Relaxed structures: Cc Cu2GeS3(010) on Fm-3m CsF(110)

2 cells of Cu2GeS3(010) on 3 of CsF(110), with [101] along [1-1-2]; the film is strained by −1.2% and −2.1% in the plane and +1.2% along its normal. The learned potential PET-MAD placed the film on the substrate, for up to three pairs of terminations. DFT then relaxed up to 6 Å on each side of the interface, with the rest of the substrate held and the rest of the film rigid, and the same atoms of each slab alone.

The interface (27 Cs, 32 Cu, 27 F, 16 Ge and 48 S atoms), relaxed in r2SCAN+rVV10:
150
Lattice="4.2077 5.9507 0 -8.4155 5.9507 0 0 0 56" pbc="T T F"
Cs -0.002 0.001 7.496
Cs -4.209 5.952 7.496
Cs -0.002 5.952 7.496
F -4.196 2.971 7.695
F 0.012 2.971 7.695
F -4.196 8.922 7.695
F -6.318 5.956 9.462
F -2.111 5.956 9.462
F 2.097 5.956 9.462
Cs -2.091 2.983 9.612
Cs -6.299 8.933 9.612
Cs -2.091 8.933 9.612
Cs -4.221 5.95 11.704
Cs -0.013 5.95 11.704
Cs 4.195 5.95 11.704
F -4.205 2.975 11.762
F 0.003 2.975 11.762
F -4.205 8.925 11.762
Cs -2.104 2.975 13.84
Cs 2.104 2.975 13.84
F -6.312 5.951 13.84
F -2.104 5.951 13.84
F 2.104 5.951 13.84
Cs -2.104 8.926 13.84
Cs 0 0 15.943
F -4.208 2.975 15.943
F 0 2.975 15.943
Cs -4.208 5.951 15.943
Cs 0 5.951 15.943
F -4.208 8.926 15.943
Cs -2.104 2.975 18.047
Cs 2.104 2.975 18.047
F -6.312 5.951 18.047
F -2.104 5.951 18.047
F 2.104 5.951 18.047
Cs -2.104 8.926 18.047
F 0.123 2.978 20.123
F -4.217 8.915 20.122
F -0.12 8.912 20.14
Cs -8.389 5.947 20.222
Cs -4.271 5.923 20.212
Cs -0.006 5.96 20.228
Cs -2.073 2.966 22.063
F -2.283 5.969 22.325
Cs -6.248 8.898 22.259
Cs -2.235 8.918 22.279
F 2.248 5.893 22.401
F -6.394 5.939 22.625
F 0.012 8.7 23.796
F 0.017 3.157 23.94
Cs -0.102 5.971 24.284
Cs -0.129 0.562 24.701
Cs -4.18 5.308 24.669
F -2.584 7.395 26.156
S -1.223 4.43 27.169
S -3.409 10.235 27.244
S -5.542 7.385 27.305
S 0.82 7.502 27.312
Ge -3.453 8.059 27.577
Cu -5.843 5.322 28.046
Ge -1.622 2.523 28.14
Cu 0.53 5.45 28.059
Cu -2.217 4.889 29.167
Cu -4.3 10.966 29.209
S -0.21 1.351 29.317
S -2.38 7.204 29.32
Cu -0.238 7.928 29.322
Cu -6.465 8.021 29.299
S -4.427 4.28 29.408
S 1.929 4.35 29.401
Cu -1.206 2.077 31.236
S -1.3 4.345 31.23
Ge 0.817 4.944 31.203
Ge -5.508 4.959 31.208
S -5.45 7.28 31.239
S 0.861 7.261 31.25
Cu -3.307 8.041 31.211
S -3.41 10.302 31.209
S -0.235 1.361 33.141
S -4.391 4.293 33.116
S 1.921 4.293 33.116
S -2.339 7.311 33.141
Cu -2.248 5.053 33.151
Ge -6.556 7.935 33.18
Ge -0.244 7.935 33.18
Cu -4.351 11.004 33.151
Cu -1.225 2.076 35.042
Cu -5.438 5.053 34.987
Cu 0.874 5.053 34.987
S -5.467 7.302 34.981
S 0.845 7.302 34.981
Cu -3.329 8.027 35.042
S -1.263 4.326 35.051
S -3.367 10.277 35.051
S -0.182 1.317 36.916
S -4.445 4.335 36.889
S 1.866 4.335 36.889
Ge -2.351 4.961 36.852
S -2.286 7.268 36.916
Cu -6.458 8.029 36.877
Cu -0.146 8.029 36.877
Ge -4.455 10.911 36.852
Ge -1.296 1.984 38.834
S -1.235 4.293 38.771
Cu -5.403 5.053 38.806
Cu 0.908 5.053 38.806
S -5.495 7.311 38.796
S 0.817 7.311 38.796
Ge -3.4 7.935 38.834
S -3.339 10.244 38.771
S -0.207 1.351 40.636
Cu -2.282 5.053 40.642
S -2.311 7.302 40.636
Cu -4.386 11.003 40.642
S -4.418 4.326 40.706
S 1.893 4.326 40.706
Cu -6.485 8.027 40.697
Cu -0.173 8.027 40.697
Cu -1.198 2.078 42.532
S -1.289 4.335 42.544
Ge -5.507 4.961 42.508
Ge 0.805 4.961 42.508
Cu -3.302 8.029 42.532
S -3.393 10.286 42.544
S -5.442 7.268 42.571
S 0.87 7.268 42.571
S -4.402 4.292 44.433
S 1.909 4.292 44.433
Cu -2.251 5.067 44.447
Cu -4.355 11.018 44.447
S -0.244 1.383 44.464
S -2.348 7.334 44.464
Ge -6.546 7.927 44.485
Ge -0.235 7.927 44.485
S -5.451 7.292 46.276
S 0.861 7.292 46.276
S -1.298 4.305 46.372
Cu -5.431 4.999 46.372
Cu 0.881 4.999 46.372
S -3.402 10.256 46.372
Cu -1.139 1.998 46.48
Cu -3.243 7.949 46.48
Cu 1.537 2.354 47.632
Cu -0.567 8.305 47.632
Ge -2.647 5.334 47.744
Ge 3.665 5.334 47.744
S -4.482 4.415 48.391
S 1.829 4.415 48.391
S -0.249 1.375 48.503
S -2.353 7.326 48.503

The strained slab of Cc Cu2GeS3(010) alone (32 Cu, 16 Ge and 48 S atoms), relaxed in r2SCAN+rVV10:
96
Lattice="4.2077 5.9507 0 -8.4155 5.9507 0 0 0 34.56" pbc="T T F"
S -1.293 4.364 6.619
S -3.408 10.304 6.626
S -5.552 7.373 6.727
S 0.764 7.387 6.729
Ge -1.627 2.385 7.434
Ge -3.735 8.32 7.431
Cu -5.834 5.325 7.47
Cu 0.486 5.337 7.468
Cu -2.215 4.934 8.62
Cu -4.317 10.899 8.627
Cu -6.488 7.988 8.726
Cu -0.184 7.981 8.73
S -0.243 1.312 8.755
S -2.352 7.252 8.757
S -4.415 4.313 8.852
S 1.899 4.32 8.851
Ge -5.513 4.944 10.648
Ge 0.798 4.943 10.648
Cu -1.21 2.08 10.669
S -1.315 4.346 10.662
S -5.462 7.263 10.688
S 0.85 7.262 10.688
Cu -3.313 8.032 10.668
S -3.418 10.297 10.661
S -0.245 1.355 12.584
S -4.401 4.288 12.559
S 1.911 4.288 12.559
Cu -2.257 5.047 12.594
S -2.349 7.306 12.584
Ge -6.566 7.93 12.622
Ge -0.254 7.93 12.622
Cu -4.361 10.998 12.594
Cu -5.447 5.047 14.43
Cu 0.864 5.047 14.43
S -5.477 7.296 14.424
S 0.835 7.296 14.424
Cu -1.235 2.071 14.485
S -1.273 4.321 14.494
Cu -3.339 8.021 14.485
S -3.377 10.271 14.494
S -4.455 4.33 16.331
S 1.857 4.33 16.331
Ge -2.361 4.955 16.295
Cu -6.468 8.023 16.32
Cu -0.156 8.023 16.32
Ge -4.465 10.906 16.295
S -0.192 1.312 16.359
S -2.296 7.263 16.359
S -1.245 4.288 18.213
Cu -5.413 5.047 18.249
Cu 0.898 5.047 18.249
S -5.505 7.306 18.239
S 0.807 7.306 18.239
S -3.349 10.239 18.213
Ge -1.306 1.979 18.277
Ge -3.41 7.93 18.277
S -0.217 1.346 20.079
S -4.428 4.321 20.149
S 1.883 4.321 20.149
Cu -2.292 5.047 20.085
S -2.321 7.296 20.079
Cu -6.495 8.021 20.14
Cu -0.183 8.021 20.14
Cu -4.395 10.998 20.085
Cu -1.208 2.073 21.975
S -1.299 4.33 21.986
Ge -5.517 4.955 21.95
Ge 0.795 4.955 21.95
S -5.452 7.263 22.014
S 0.86 7.263 22.014
Cu -3.312 8.023 21.975
S -3.403 10.281 21.986
S -0.254 1.378 23.906
S -4.412 4.287 23.876
S 1.899 4.287 23.876
Cu -2.261 5.061 23.89
S -2.358 7.329 23.906
Ge -6.556 7.921 23.927
Ge -0.245 7.921 23.927
Cu -4.365 11.012 23.89
S -5.461 7.287 25.718
S 0.851 7.287 25.718
S -1.308 4.3 25.815
Cu -5.441 4.994 25.815
Cu 0.871 4.994 25.815
S -3.412 10.25 25.815
Cu -1.149 1.993 25.923
Cu -3.253 7.943 25.923
Cu 1.527 2.349 27.075
Cu -0.577 8.299 27.075
Ge -2.657 5.328 27.187
Ge 3.655 5.328 27.187
S -4.492 4.409 27.834
S 1.819 4.409 27.834
S -0.259 1.37 27.946
S -2.362 7.32 27.946
